Relaxed structures from a DFT study of SiH3 adsorbed on Ni/Si-terminated NiSi(111) precovered with 5.2 CH3 per nm²

They can include metastable forms and reference structures, such as a clean host or a free molecule. Learned potentials proposed many of the starting structures, and made any amorphous part.

A slab (C6H18Ni42Si48), relaxed in rev-vdW-DF2 with the first 51 atoms held:
114
Lattice="12.2077 0 0 -3.6401 9.4845 0 0 0 25" pbc="T T F"
Si 10.925 0.632 6
Si 5.643 3.794 6
Si 0.36 6.955 6
Ni 10.224 2.833 6.214
Ni 4.942 5.995 6.214
Ni -0.341 9.156 6.214
Si 5.426 0.475 6.349
Si 0.144 3.637 6.349
Si 7.069 6.798 6.349
Si 1.746 1.488 6.425
Si 8.671 4.65 6.425
Si 3.389 7.811 6.425
Ni 3.874 2.291 6.56
Ni -1.409 5.453 6.56
Ni 5.516 8.614 6.56
Si 8.455 1.331 6.774
Si 3.172 4.492 6.774
Si -2.11 7.654 6.774
Ni 6.365 2.25 7.511
Ni 1.083 5.412 7.511
Ni 8.008 8.573 7.511
Ni -0.119 1.743 7.78
Ni 6.806 4.905 7.78
Ni 1.523 8.066 7.78
Si 9.998 2.662 8.517
Si 4.716 5.824 8.517
Si -0.567 8.985 8.517
Ni 2.372 1.702 8.731
Ni 9.297 4.863 8.731
Ni 4.015 8.025 8.731
Si 6.102 0.357 8.942
Si 4.499 2.505 8.866
Si 0.82 3.518 8.942
Si -0.783 5.667 8.866
Si 7.745 6.68 8.942
Si 6.142 8.828 8.866
Ni 8.229 1.16 9.077
Ni 2.947 4.321 9.077
Ni -2.336 7.483 9.077
Si 0.603 0.2 9.291
Si 7.528 3.361 9.291
Si 2.246 6.522 9.291
Ni 10.721 1.119 10.028
Ni 5.438 4.28 10.028
Ni 0.156 7.441 10.028
Ni 4.236 0.612 10.296
Ni -1.046 3.773 10.296
Ni 5.879 6.934 10.296
Si 2.147 1.531 11.033
Si 9.072 4.692 11.033
Si 3.789 7.854 11.033
Ni 6.71 0.576 11.237
Ni 1.428 3.738 11.237
Ni 8.353 6.899 11.237
Si 8.865 1.355 11.449
Si 3.582 4.516 11.449
Si -1.7 7.678 11.45
Si 5.157 2.392 11.452
Ni 7.32 3.156 11.533
Si -0.125 5.553 11.452
Ni 2.038 6.318 11.532
Si 6.8 8.715 11.452
Ni -3.245 9.479 11.532
Si -0.307 2.215 11.751
Si 6.618 5.377 11.752
Si 1.336 8.538 11.751
Ni 9.729 3.118 12.708
Ni 4.447 6.28 12.708
Ni -0.836 9.441 12.708
Ni 3.282 2.643 12.849
Ni -2 5.804 12.848
Ni 4.925 8.966 12.849
Si 6.507 0.276 13.609
Ni 5.782 2.538 13.632
Si 1.225 3.438 13.609
Ni 0.499 5.699 13.631
Si 8.15 6.599 13.609
Ni 7.424 8.861 13.632
Si 0.898 0.316 13.824
Si 7.823 3.477 13.824
Si 2.541 6.638 13.824
Ni -0.571 1.94 13.909
Ni 6.355 5.102 13.91
Ni 1.072 8.263 13.909
Si 9.514 1.116 14.192
Si 4.232 4.278 14.192
Si -1.051 7.439 14.192
Si 4.158 1.039 14.317
Si -1.125 4.201 14.317
Si 5.801 7.362 14.317
C 8.941 1.255 16.025
C 3.659 4.416 16.026
C -1.622 7.577 16.026
H 8.028 0.67 16.204
C 3.873 1.048 16.199
H 2.751 3.824 16.207
C -1.409 4.211 16.2
H -2.53 6.984 16.208
C 5.517 7.372 16.2
H 8.74 2.294 16.315
H 3.452 5.454 16.315
H -1.831 8.615 16.315
H 2.85 1.375 16.446
H 9.777 4.54 16.446
H 4.5 7.711 16.448
H 4.03 0.044 16.619
H 10.953 3.207 16.62
H 5.663 6.365 16.618
H 9.745 0.867 16.67
H 4.588 1.734 16.676
H 4.467 4.034 16.671
H -0.693 4.896 16.675
H -0.814 7.197 16.67
H 6.242 8.048 16.675

A slab (C6H18Ni42Si48), relaxed in rev-vdW-DF2 with the first 51 atoms held:
114
Lattice="12.2077 0 0 -3.6401 9.4845 0 0 0 25" pbc="T T F"
Si 10.925 0.632 6
Si 5.643 3.794 6
Si 0.36 6.955 6
Ni 10.224 2.833 6.214
Ni 4.942 5.995 6.214
Ni -0.341 9.156 6.214
Si 5.426 0.475 6.349
Si 0.144 3.637 6.349
Si 7.069 6.798 6.349
Si 1.746 1.488 6.425
Si 8.671 4.65 6.425
Si 3.389 7.811 6.425
Ni 3.874 2.291 6.56
Ni -1.409 5.453 6.56
Ni 5.516 8.614 6.56
Si 8.455 1.331 6.774
Si 3.172 4.492 6.774
Si -2.11 7.654 6.774
Ni 6.365 2.25 7.511
Ni 1.083 5.412 7.511
Ni 8.008 8.573 7.511
Ni -0.119 1.743 7.78
Ni 6.806 4.905 7.78
Ni 1.523 8.066 7.78
Si 9.998 2.662 8.517
Si 4.716 5.824 8.517
Si -0.567 8.985 8.517
Ni 2.372 1.702 8.731
Ni 9.297 4.863 8.731
Ni 4.015 8.025 8.731
Si 6.102 0.357 8.942
Si 4.499 2.505 8.866
Si 0.82 3.518 8.942
Si -0.783 5.667 8.866
Si 7.745 6.68 8.942
Si 6.142 8.828 8.866
Ni 8.229 1.16 9.077
Ni 2.947 4.321 9.077
Ni -2.336 7.483 9.077
Si 0.603 0.2 9.291
Si 7.528 3.361 9.291
Si 2.246 6.522 9.291
Ni 10.721 1.119 10.028
Ni 5.438 4.28 10.028
Ni 0.156 7.441 10.028
Ni 4.236 0.612 10.296
Ni -1.046 3.773 10.296
Ni 5.879 6.934 10.296
Si 2.147 1.531 11.033
Si 9.072 4.692 11.033
Si 3.789 7.854 11.033
Ni 6.728 0.583 11.19
Ni 8.349 6.891 11.25
Ni 1.429 3.756 11.274
Si 8.863 1.355 11.448
Si 3.585 4.543 11.429
Si -0.122 5.564 11.393
Si -1.711 7.685 11.444
Ni 0.387 0 11.535
Si 5.169 2.389 11.464
Ni 7.313 3.165 11.541
Si 6.794 8.709 11.457
Ni 2.042 6.382 11.628
Si -0.309 2.218 11.751
Si 6.581 5.378 11.769
Si 1.345 8.572 11.753
Ni 9.72 3.106 12.709
Ni 4.462 6.337 12.659
Ni -0.814 9.418 12.719
Ni 3.278 2.599 12.821
Ni -1.995 5.788 12.822
Ni 4.918 8.965 12.871
Si 6.543 0.387 13.54
Si 1.224 3.387 13.639
Ni 0.463 5.606 13.557
Si 8.164 6.578 13.613
Ni 7.43 8.847 13.631
Ni 5.745 2.577 13.678
Si 0.911 0.259 13.834
Si 7.816 3.471 13.832
Ni -0.564 1.898 13.905
Ni 6.338 5.1 13.937
Ni 1.209 8.158 13.894
Si 4.179 4.369 13.992
Si 2.557 6.202 14.096
Si -0.988 7.413 14.137
Si 9.512 1.111 14.199
Si 4.176 0.981 14.3
Si -1.146 4.163 14.307
Si 5.829 7.358 14.317
C 2.352 7.226 15.737
H 1.557 8.031 15.748
C 8.939 1.244 16.034
C -1.47 7.541 15.997
H 3.272 7.71 16.08
H 7.994 0.705 16.196
C 3.84 1.179 16.166
C -1.438 4.193 16.188
H -2.403 7 16.204
C 5.705 7.244 16.221
H 2.773 1.406 16.323
H 8.788 2.285 16.346
H -1.602 8.585 16.31
H 9.754 4.541 16.433
H 4.432 2.027 16.541
H 5.137 6.353 16.532
H 1.99 6.504 16.488
H 10.909 3.189 16.614
H -0.667 7.099 16.608
H 6.729 7.151 16.613
H 9.722 0.803 16.672
H -0.711 4.866 16.663
H 5.251 8.135 16.675
H 4.099 0.287 16.753

A slab (C6H18Ni42Si48), relaxed in rev-vdW-DF2 with the first 51 atoms held:
114
Lattice="12.2077 0 0 -3.6401 9.4845 0 0 0 25" pbc="T T F"
Si 10.925 0.632 6
Si 5.643 3.794 6
Si 0.36 6.955 6
Ni 10.224 2.833 6.214
Ni 4.942 5.995 6.214
Ni -0.341 9.156 6.214
Si 5.426 0.475 6.349
Si 0.144 3.637 6.349
Si 7.069 6.798 6.349
Si 1.746 1.488 6.425
Si 8.671 4.65 6.425
Si 3.389 7.811 6.425
Ni 3.874 2.291 6.56
Ni -1.409 5.453 6.56
Ni 5.516 8.614 6.56
Si 8.455 1.331 6.774
Si 3.172 4.492 6.774
Si -2.11 7.654 6.774
Ni 6.365 2.25 7.511
Ni 1.083 5.412 7.511
Ni 8.008 8.573 7.511
Ni -0.119 1.743 7.78
Ni 6.806 4.905 7.78
Ni 1.523 8.066 7.78
Si 9.998 2.662 8.517
Si 4.716 5.824 8.517
Si -0.567 8.985 8.517
Ni 2.372 1.702 8.731
Ni 9.297 4.863 8.731
Ni 4.015 8.025 8.731
Si 6.102 0.357 8.942
Si 4.499 2.505 8.866
Si 0.82 3.518 8.942
Si -0.783 5.667 8.866
Si 7.745 6.68 8.942
Si 6.142 8.828 8.866
Ni 8.229 1.16 9.077
Ni 2.947 4.321 9.077
Ni -2.336 7.483 9.077
Si 0.603 0.2 9.291
Si 7.528 3.361 9.291
Si 2.246 6.522 9.291
Ni 10.721 1.119 10.028
Ni 5.438 4.28 10.028
Ni 0.156 7.441 10.028
Ni 4.236 0.612 10.296
Ni -1.046 3.773 10.296
Ni 5.879 6.934 10.296
Si 2.147 1.531 11.033
Si 9.072 4.692 11.033
Si 3.789 7.854 11.033
Ni 6.733 0.581 11.232
Ni 1.431 3.754 11.267
Ni 8.341 6.887 11.253
Si 5.185 2.392 11.45
Si 3.581 4.558 11.415
Si -0.117 5.554 11.429
Si -1.714 7.669 11.441
Si 6.804 8.71 11.447
Si 8.877 1.36 11.461
Ni 7.333 3.16 11.535
Ni -3.242 9.483 11.529
Ni 2.047 6.364 11.586
Si 1.357 8.57 11.722
Si -0.304 2.22 11.754
Si 6.569 5.372 11.783
Ni 9.737 3.12 12.723
Ni -0.819 9.419 12.672
Ni 3.291 2.565 12.799
Ni -1.998 5.797 12.836
Ni 4.388 6.332 12.767
Ni 4.938 8.965 12.868
Si 6.526 0.26 13.616
Ni 5.783 2.522 13.644
Si 1.268 3.483 13.639
Ni 0.495 5.687 13.609
Si 8.157 6.591 13.618
Ni 7.451 8.874 13.612
Si 0.931 0.309 13.81
Si 7.818 3.485 13.828
Ni 1.138 8.174 13.839
Ni -0.527 1.954 13.923
Si 4.214 4.289 13.903
Ni 6.328 5.107 13.965
Si 9.546 1.128 14.183
Si 2.547 6.419 14.25
Si -1.006 7.433 14.166
Si 4.194 0.947 14.282
Si -1.116 4.207 14.318
Si 5.846 7.388 14.335
C 8.978 1.262 16.017
C -1.551 7.599 16.007
C 3.845 1.121 16.145
H 8.023 0.742 16.18
C -1.412 4.238 16.199
C 2.704 6.415 16.168
H -2.456 7.008 16.205
C 5.789 7.398 16.243
H 2.784 1.363 16.314
H 8.854 2.306 16.331
H -1.755 8.64 16.286
H 9.765 4.548 16.436
H 4.458 1.947 16.536
H 3.526 5.784 16.535
H 1.754 6.004 16.544
H -1.236 3.243 16.632
H 5.695 6.377 16.641
H -0.737 7.226 16.648
H 2.819 7.433 16.568
H 6.743 7.817 16.598
H 4.968 8.008 16.638
H 4.095 0.206 16.7
H 9.751 0.799 16.651
H -0.716 4.944 16.672

A slab (C6H18Ni42Si48), relaxed in rev-vdW-DF2 with the first 51 atoms held:
114
Lattice="12.2077 0 0 -3.6401 9.4845 0 0 0 25" pbc="T T F"
Si 10.925 0.632 6
Si 5.643 3.794 6
Si 0.36 6.955 6
Ni 10.224 2.833 6.214
Ni 4.942 5.995 6.214
Ni -0.341 9.156 6.214
Si 5.426 0.475 6.349
Si 0.144 3.637 6.349
Si 7.069 6.798 6.349
Si 1.746 1.488 6.425
Si 8.671 4.65 6.425
Si 3.389 7.811 6.425
Ni 3.874 2.291 6.56
Ni -1.409 5.453 6.56
Ni 5.516 8.614 6.56
Si 8.455 1.331 6.774
Si 3.172 4.492 6.774
Si -2.11 7.654 6.774
Ni 6.365 2.25 7.511
Ni 1.083 5.412 7.511
Ni 8.008 8.573 7.511
Ni -0.119 1.743 7.78
Ni 6.806 4.905 7.78
Ni 1.523 8.066 7.78
Si 9.998 2.662 8.517
Si 4.716 5.824 8.517
Si -0.567 8.985 8.517
Ni 2.372 1.702 8.731
Ni 9.297 4.863 8.731
Ni 4.015 8.025 8.731
Si 6.102 0.357 8.942
Si 4.499 2.505 8.866
Si 0.82 3.518 8.942
Si -0.783 5.667 8.866
Si 7.745 6.68 8.942
Si 6.142 8.828 8.866
Ni 8.229 1.16 9.077
Ni 2.947 4.321 9.077
Ni -2.336 7.483 9.077
Si 0.603 0.2 9.291
Si 7.528 3.361 9.291
Si 2.246 6.522 9.291
Ni 10.721 1.119 10.028
Ni 5.438 4.28 10.028
Ni 0.156 7.441 10.028
Ni 4.236 0.612 10.296
Ni -1.046 3.773 10.296
Ni 5.879 6.934 10.296
Si 2.147 1.531 11.033
Si 9.072 4.692 11.033
Si 3.789 7.854 11.033
Ni 1.438 3.734 11.219
Ni 6.705 0.57 11.259
Ni 8.32 6.899 11.304
Si 8.863 1.339 11.45
Si 5.166 2.387 11.442
Si 3.584 4.514 11.434
Si -1.722 7.657 11.42
Si 6.796 8.717 11.43
Ni 7.331 3.14 11.531
Si -0.119 5.544 11.481
Ni 2.033 6.313 11.535
Ni 0.395 0.007 11.563
Si -0.292 2.223 11.732
Si 6.61 5.353 11.758
Si 1.323 8.531 11.76
Ni -0.791 9.468 12.595
Ni 9.769 3.072 12.705
Ni 4.436 6.261 12.703
Ni 3.298 2.633 12.829
Ni 4.918 8.95 12.829
Ni -2.043 5.743 12.858
Si 6.515 0.256 13.635
Ni 5.807 2.522 13.62
Si 1.269 3.442 13.598
Ni 7.408 8.787 13.599
Ni 0.474 5.693 13.679
Si 7.859 3.509 13.804
Si 2.529 6.614 13.824
Ni -0.44 1.806 13.871
Ni 6.348 5.088 13.918
Si -1.076 7.513 13.925
Ni 1.062 8.256 13.937
Si -2.712 9.471 13.933
Si 9.584 1.083 14.146
Si 8.24 6.582 14.148
Si 4.227 4.252 14.176
Si 4.154 1.041 14.291
Si -1.068 4.086 14.302
Si 5.778 7.336 14.304
C 9.04 1.255 15.984
C 3.699 4.355 16.024
C 8.6 6.564 16.055
H 8.172 0.619 16.2
C 3.744 0.966 16.15
H 8.773 2.288 16.24
H 2.822 3.72 16.212
C -1.244 4.08 16.199
C 5.341 7.389 16.161
H 2.748 1.394 16.343
H 3.448 5.378 16.331
H 9.678 6.537 16.26
H 4.278 7.644 16.297
H 9.916 4.117 16.522
H 8.126 5.696 16.54
H 8.192 7.479 16.508
H 0.103 9.406 16.497
H 9.879 0.948 16.629
H -0.78 3.173 16.616
H 4.533 3.998 16.649
H -0.717 4.955 16.608
H 5.529 6.417 16.637
H 4.493 1.524 16.73
H 5.949 8.143 16.678

A slab (C6H21Ni42Si49), relaxed in rev-vdW-DF2 with the first 51 atoms held:
118
Lattice="12.2077 0 0 -3.6401 9.4845 0 0 0 25" pbc="T T F"
Si 10.925 0.632 6
Si 5.643 3.794 6
Si 0.36 6.955 6
Ni 10.224 2.833 6.214
Ni 4.942 5.995 6.214
Ni -0.341 9.156 6.214
Si 5.426 0.475 6.349
Si 0.144 3.637 6.349
Si 7.069 6.798 6.349
Si 1.746 1.488 6.425
Si 8.671 4.65 6.425
Si 3.389 7.811 6.425
Ni 3.874 2.291 6.56
Ni -1.409 5.453 6.56
Ni 5.516 8.614 6.56
Si 8.455 1.331 6.774
Si 3.172 4.492 6.774
Si -2.11 7.654 6.774
Ni 6.365 2.25 7.511
Ni 1.083 5.412 7.511
Ni 8.008 8.573 7.511
Ni -0.119 1.743 7.78
Ni 6.806 4.905 7.78
Ni 1.523 8.066 7.78
Si 9.998 2.662 8.517
Si 4.716 5.824 8.517
Si -0.567 8.985 8.517
Ni 2.372 1.702 8.731
Ni 9.297 4.863 8.731
Ni 4.015 8.025 8.731
Si 6.102 0.357 8.942
Si 4.499 2.505 8.866
Si 0.82 3.518 8.942
Si -0.783 5.667 8.866
Si 7.745 6.68 8.942
Si 6.142 8.828 8.866
Ni 8.229 1.16 9.077
Ni 2.947 4.321 9.077
Ni -2.336 7.483 9.077
Si 0.603 0.2 9.291
Si 7.528 3.361 9.291
Si 2.246 6.522 9.291
Ni 10.721 1.119 10.028
Ni 5.438 4.28 10.028
Ni 0.156 7.441 10.028
Ni 4.236 0.612 10.296
Ni -1.046 3.773 10.296
Ni 5.879 6.934 10.296
Si 2.147 1.531 11.033
Si 9.072 4.692 11.033
Si 3.789 7.854 11.033
Ni 6.719 0.577 11.214
Ni 1.426 3.73 11.226
Ni 8.353 6.911 11.24
Si 8.865 1.375 11.433
Si 3.575 4.517 11.449
Si -1.701 7.702 11.419
Si 6.8 8.719 11.415
Si 5.156 2.391 11.453
Ni 7.32 3.169 11.529
Si -0.133 5.556 11.454
Ni 2.029 6.322 11.539
Ni 0.392 0.03 11.558
Si 1.338 8.543 11.743
Si -0.336 2.232 11.819
Si 6.621 5.386 11.756
Ni 9.721 3.129 12.723
Ni 4.44 6.278 12.707
Ni -0.836 9.454 12.709
Ni -2.016 5.847 12.831
Ni 4.93 8.964 12.811
Ni 3.269 2.647 12.876
Si 6.525 0.296 13.568
Ni 5.787 2.571 13.612
Si 1.221 3.525 13.579
Ni 0.471 5.72 13.645
Si 8.15 6.648 13.616
Ni 7.381 8.879 13.6
Si 7.82 3.5 13.826
Si 2.532 6.611 13.842
Si 0.903 0.182 13.881
Ni 6.359 5.127 13.916
Ni 1.094 8.27 13.896
Ni -0.595 2.005 14.039
Si 9.45 1.13 14.162
Si 4.233 4.296 14.197
Si -1.04 7.468 14.193
Si 4.211 1.043 14.31
Si -1.227 4.292 14.344
Si 5.781 7.372 14.309
H -0.78 2.125 15.645
Si 0.457 1.142 15.945
C 8.815 1.19 15.984
C 3.696 4.402 16.043
H 7.957 0.515 16.109
C -1.451 7.631 16.063
C 4.249 1.037 16.222
H 2.779 3.823 16.222
C -1.695 4.423 16.188
C 5.514 7.38 16.195
H 8.486 2.197 16.275
H 9.783 5.23 16.34
H -2.507 7.439 16.302
H 3.513 5.436 16.36
H -1.196 8.641 16.407
H 5.1 1.665 16.528
H 4.482 7.663 16.456
H 4.43 0.019 16.599
H 10.072 3.489 16.556
H 5.716 6.381 16.609
H -0.818 6.921 16.615
H 9.615 0.873 16.67
H 3.339 1.435 16.688
H 1.394 2.029 16.703
H 4.505 3.987 16.664
H 6.207 8.091 16.667
H -0.799 4.64 16.789
H 11.987 0.226 16.915

A slab (C6H21Ni42Si49), relaxed in rev-vdW-DF2 with the first 51 atoms held:
118
Lattice="12.2077 0 0 -3.6401 9.4845 0 0 0 25" pbc="T T F"
Si 10.925 0.632 6
Si 5.643 3.794 6
Si 0.36 6.955 6
Ni 10.224 2.833 6.214
Ni 4.942 5.995 6.214
Ni -0.341 9.156 6.214
Si 5.426 0.475 6.349
Si 0.144 3.637 6.349
Si 7.069 6.798 6.349
Si 1.746 1.488 6.425
Si 8.671 4.65 6.425
Si 3.389 7.811 6.425
Ni 3.874 2.291 6.56
Ni -1.409 5.453 6.56
Ni 5.516 8.614 6.56
Si 8.455 1.331 6.774
Si 3.172 4.492 6.774
Si -2.11 7.654 6.774
Ni 6.365 2.25 7.511
Ni 1.083 5.412 7.511
Ni 8.008 8.573 7.511
Ni -0.119 1.743 7.78
Ni 6.806 4.905 7.78
Ni 1.523 8.066 7.78
Si 9.998 2.662 8.517
Si 4.716 5.824 8.517
Si -0.567 8.985 8.517
Ni 2.372 1.702 8.731
Ni 9.297 4.863 8.731
Ni 4.015 8.025 8.731
Si 6.102 0.357 8.942
Si 4.499 2.505 8.866
Si 0.82 3.518 8.942
Si -0.783 5.667 8.866
Si 7.745 6.68 8.942
Si 6.142 8.828 8.866
Ni 8.229 1.16 9.077
Ni 2.947 4.321 9.077
Ni -2.336 7.483 9.077
Si 0.603 0.2 9.291
Si 7.528 3.361 9.291
Si 2.246 6.522 9.291
Ni 10.721 1.119 10.028
Ni 5.438 4.28 10.028
Ni 0.156 7.441 10.028
Ni 4.236 0.612 10.296
Ni -1.046 3.773 10.296
Ni 5.879 6.934 10.296
Si 2.147 1.531 11.033
Si 9.072 4.692 11.033
Si 3.789 7.854 11.033
Ni 6.733 0.579 11.201
Ni 8.334 6.882 11.249
Ni 1.439 3.755 11.275
Si 3.591 4.564 11.399
Si -0.123 5.553 11.428
Si -1.722 7.652 11.436
Si 6.799 8.708 11.447
Si 8.873 1.35 11.455
Si 5.179 2.377 11.522
Ni -3.247 9.472 11.528
Ni 7.307 3.134 11.558
Ni 2.039 6.366 11.594
Si -0.298 2.216 11.74
Si 1.361 8.569 11.712
Si 6.549 5.374 11.796
Ni 9.764 3.115 12.689
Ni 4.424 6.376 12.709
Ni -0.835 9.409 12.658
Ni 3.297 2.582 12.841
Ni -2.021 5.782 12.851
Ni 4.934 8.962 12.861
Si 6.503 0.217 13.558
Si 1.232 3.422 13.631
Ni 0.473 5.649 13.613
Si 8.135 6.629 13.615
Ni 7.435 8.871 13.623
Si 7.91 3.774 13.681
Si 0.922 0.302 13.806
Ni 5.799 2.554 13.819
Ni 1.135 8.126 13.819
Ni -0.553 1.925 13.905
Si 4.084 4.43 13.894
Ni 6.258 5.178 14.045
Si 9.526 1.135 14.146
Si -1.013 7.403 14.179
Si 4.147 0.901 14.278
Si -1.112 4.173 14.326
Si 2.521 6.31 14.311
Si 5.801 7.423 14.409
H 5.973 2.408 15.501
C 8.878 1.386 15.934
Si 5.996 3.955 15.91
C -1.635 7.509 16.001
H 7.918 0.879 16.107
C 3.767 0.998 16.139
H 8.744 2.448 16.169
C -1.399 4.175 16.209
C 2.635 6.569 16.214
H -2.312 6.667 16.196
H -2.191 8.429 16.223
C 5.694 7.677 16.302
H 2.943 0.335 16.421
H 3.491 2.03 16.399
H 9.775 4.444 16.475
H 2.613 7.632 16.497
H 9.627 0.978 16.63
H -1.183 3.179 16.623
H 1.73 6.091 16.623
H 6.625 8.168 16.622
H 4.848 8.307 16.6
H 4.656 0.72 16.726
H -0.716 4.896 16.68
H 3.513 6.089 16.663
H -0.776 7.438 16.689
H 4.775 4.018 16.788
H 5.617 6.716 16.825
H 7.16 3.928 16.86

A slab (C6H21Ni42Si49), relaxed in rev-vdW-DF2 with the first 51 atoms held:
118
Lattice="12.2077 0 0 -3.6401 9.4845 0 0 0 25" pbc="T T F"
Si 10.925 0.632 6
Si 5.643 3.794 6
Si 0.36 6.955 6
Ni 10.224 2.833 6.214
Ni 4.942 5.995 6.214
Ni -0.341 9.156 6.214
Si 5.426 0.475 6.349
Si 0.144 3.637 6.349
Si 7.069 6.798 6.349
Si 1.746 1.488 6.425
Si 8.671 4.65 6.425
Si 3.389 7.811 6.425
Ni 3.874 2.291 6.56
Ni -1.409 5.453 6.56
Ni 5.516 8.614 6.56
Si 8.455 1.331 6.774
Si 3.172 4.492 6.774
Si -2.11 7.654 6.774
Ni 6.365 2.25 7.511
Ni 1.083 5.412 7.511
Ni 8.008 8.573 7.511
Ni -0.119 1.743 7.78
Ni 6.806 4.905 7.78
Ni 1.523 8.066 7.78
Si 9.998 2.662 8.517
Si 4.716 5.824 8.517
Si -0.567 8.985 8.517
Ni 2.372 1.702 8.731
Ni 9.297 4.863 8.731
Ni 4.015 8.025 8.731
Si 6.102 0.357 8.942
Si 4.499 2.505 8.866
Si 0.82 3.518 8.942
Si -0.783 5.667 8.866
Si 7.745 6.68 8.942
Si 6.142 8.828 8.866
Ni 8.229 1.16 9.077
Ni 2.947 4.321 9.077
Ni -2.336 7.483 9.077
Si 0.603 0.2 9.291
Si 7.528 3.361 9.291
Si 2.246 6.522 9.291
Ni 10.721 1.119 10.028
Ni 5.438 4.28 10.028
Ni 0.156 7.441 10.028
Ni 4.236 0.612 10.296
Ni -1.046 3.773 10.296
Ni 5.879 6.934 10.296
Si 2.147 1.531 11.033
Si 9.072 4.692 11.033
Si 3.789 7.854 11.033
Ni 6.719 0.577 11.225
Ni 1.425 3.731 11.229
Ni 8.351 6.904 11.236
Si 3.576 4.514 11.448
Si -1.698 7.685 11.448
Si 6.789 8.713 11.438
Si 8.875 1.367 11.458
Si 5.153 2.391 11.45
Ni 7.321 3.157 11.524
Si -0.134 5.549 11.466
Ni 2.026 6.318 11.539
Ni -3.255 9.463 11.51
Si 6.621 5.378 11.749
Si 1.33 8.54 11.744
Si -0.324 2.214 11.815
Ni 9.745 3.121 12.72
Ni 4.427 6.277 12.712
Ni -0.844 9.456 12.727
Ni -2.018 5.819 12.839
Ni 4.929 8.978 12.839
Ni 3.27 2.651 12.867
Si 6.502 0.267 13.576
Ni 5.791 2.554 13.611
Si 1.215 3.491 13.604
Si 8.142 6.624 13.606
Ni 7.402 8.872 13.619
Ni 0.453 5.689 13.666
Si 0.865 0.335 13.763
Si 7.831 3.504 13.81
Si 2.51 6.595 13.845
Ni 6.35 5.115 13.903
Ni 1.072 8.255 13.895
Ni -0.55 2.008 14.081
Si 9.531 1.154 14.229
Si 4.231 4.282 14.202
Si -1.066 7.464 14.183
Si 4.194 1.045 14.314
Si 5.779 7.367 14.31
Si -1.24 4.243 14.41
H 7.751 0.695 15.978
C 8.724 1.206 15.974
C -1.562 7.693 16.017
C 3.725 4.416 16.051
C 4.098 1.064 16.216
C 10.363 4.519 16.194
H 9.54 5.246 16.203
H -2.611 7.439 16.223
C 5.542 7.373 16.198
Si 0.082 1.926 16.28
H 8.564 2.232 16.334
H 2.841 3.804 16.272
H 3.5 5.451 16.34
H -1.405 8.734 16.317
H 4.536 7.723 16.48
H 4.299 0.061 16.622
H 1.029 0.81 16.611
H 3.121 1.405 16.587
H 4.875 1.745 16.591
H 10.006 3.584 16.642
H 5.691 6.365 16.609
H -0.908 7.06 16.634
H 9.394 0.701 16.684
H 0.825 3.149 16.75
H 4.567 4.061 16.667
H 6.289 8.039 16.655
H -1.03 4.899 16.826
H 11.186 1.737 17.279

A slab (C6H21Ni42Si49), relaxed in rev-vdW-DF2 with the first 51 atoms held:
118
Lattice="12.2077 0 0 -3.6401 9.4845 0 0 0 25" pbc="T T F"
Si 10.925 0.632 6
Si 5.643 3.794 6
Si 0.36 6.955 6
Ni 10.224 2.833 6.214
Ni 4.942 5.995 6.214
Ni -0.341 9.156 6.214
Si 5.426 0.475 6.349
Si 0.144 3.637 6.349
Si 7.069 6.798 6.349
Si 1.746 1.488 6.425
Si 8.671 4.65 6.425
Si 3.389 7.811 6.425
Ni 3.874 2.291 6.56
Ni -1.409 5.453 6.56
Ni 5.516 8.614 6.56
Si 8.455 1.331 6.774
Si 3.172 4.492 6.774
Si -2.11 7.654 6.774
Ni 6.365 2.25 7.511
Ni 1.083 5.412 7.511
Ni 8.008 8.573 7.511
Ni -0.119 1.743 7.78
Ni 6.806 4.905 7.78
Ni 1.523 8.066 7.78
Si 9.998 2.662 8.517
Si 4.716 5.824 8.517
Si -0.567 8.985 8.517
Ni 2.372 1.702 8.731
Ni 9.297 4.863 8.731
Ni 4.015 8.025 8.731
Si 6.102 0.357 8.942
Si 4.499 2.505 8.866
Si 0.82 3.518 8.942
Si -0.783 5.667 8.866
Si 7.745 6.68 8.942
Si 6.142 8.828 8.866
Ni 8.229 1.16 9.077
Ni 2.947 4.321 9.077
Ni -2.336 7.483 9.077
Si 0.603 0.2 9.291
Si 7.528 3.361 9.291
Si 2.246 6.522 9.291
Ni 10.721 1.119 10.028
Ni 5.438 4.28 10.028
Ni 0.156 7.441 10.028
Ni 4.236 0.612 10.296
Ni -1.046 3.773 10.296
Ni 5.879 6.934 10.296
Si 2.147 1.531 11.033
Si 9.072 4.692 11.033
Si 3.789 7.854 11.033
Ni 6.71 0.569 11.217
Ni 1.436 3.737 11.22
Ni 8.34 6.89 11.242
Si 8.863 1.349 11.441
Si 3.595 4.519 11.44
Si -0.136 5.553 11.448
Si -1.711 7.671 11.445
Si 6.789 8.714 11.45
Ni 2.031 6.314 11.52
Ni -3.252 9.471 11.534
Si 5.166 2.375 11.555
Ni 7.301 3.128 11.556
Si -0.292 2.212 11.731
Si 6.58 5.374 11.787
Si 1.332 8.54 11.752
Ni 9.781 3.118 12.68
Ni 4.44 6.305 12.71
Ni -0.855 9.447 12.697
Ni 4.909 8.97 12.845
Ni 3.302 2.675 12.889
Ni -2.031 5.799 12.874
Si 6.481 0.273 13.579
Si 1.217 3.427 13.568
Si 7.951 3.813 13.642
Ni 0.492 5.736 13.61
Si 8.125 6.656 13.611
Ni 7.397 8.861 13.637
Si 0.88 0.282 13.835
Si 2.528 6.727 13.788
Ni -0.558 1.934 13.89
Ni 5.83 2.598 13.872
Ni 1.032 8.304 13.916
Ni 6.29 5.194 14.042
Si 9.521 1.134 14.141
Si 4.118 4.423 14.204
Si -1.074 7.444 14.213
Si 4.089 1.053 14.339
Si -1.065 4.197 14.316
Si 5.727 7.417 14.402
H 6.144 2.466 15.571
H 2.171 4.55 15.807
Si 6.451 3.995 15.93
C 3.261 4.521 15.93
C 8.998 1.332 15.966
C -1.67 7.54 16.044
C 3.718 1.008 16.211
H 7.976 0.987 16.172
C -1.272 4.217 16.21
H -2.539 6.886 16.203
H 9.077 2.376 16.283
C 5.318 7.6 16.253
H -1.955 8.558 16.339
H 2.674 1.31 16.395
H 4.435 8.234 16.415
H 3.516 3.631 16.52
H 9.932 4.548 16.517
H 3.564 5.413 16.498
H 9.703 0.743 16.57
H -1.087 3.217 16.629
H 7.803 3.868 16.56
H -0.531 4.909 16.636
H 0.22 9.477 16.608
H 5.14 6.618 16.706
H -0.851 7.206 16.7
H 4.385 1.684 16.764
H 6.177 8.056 16.767
H 5.547 4.194 17.108
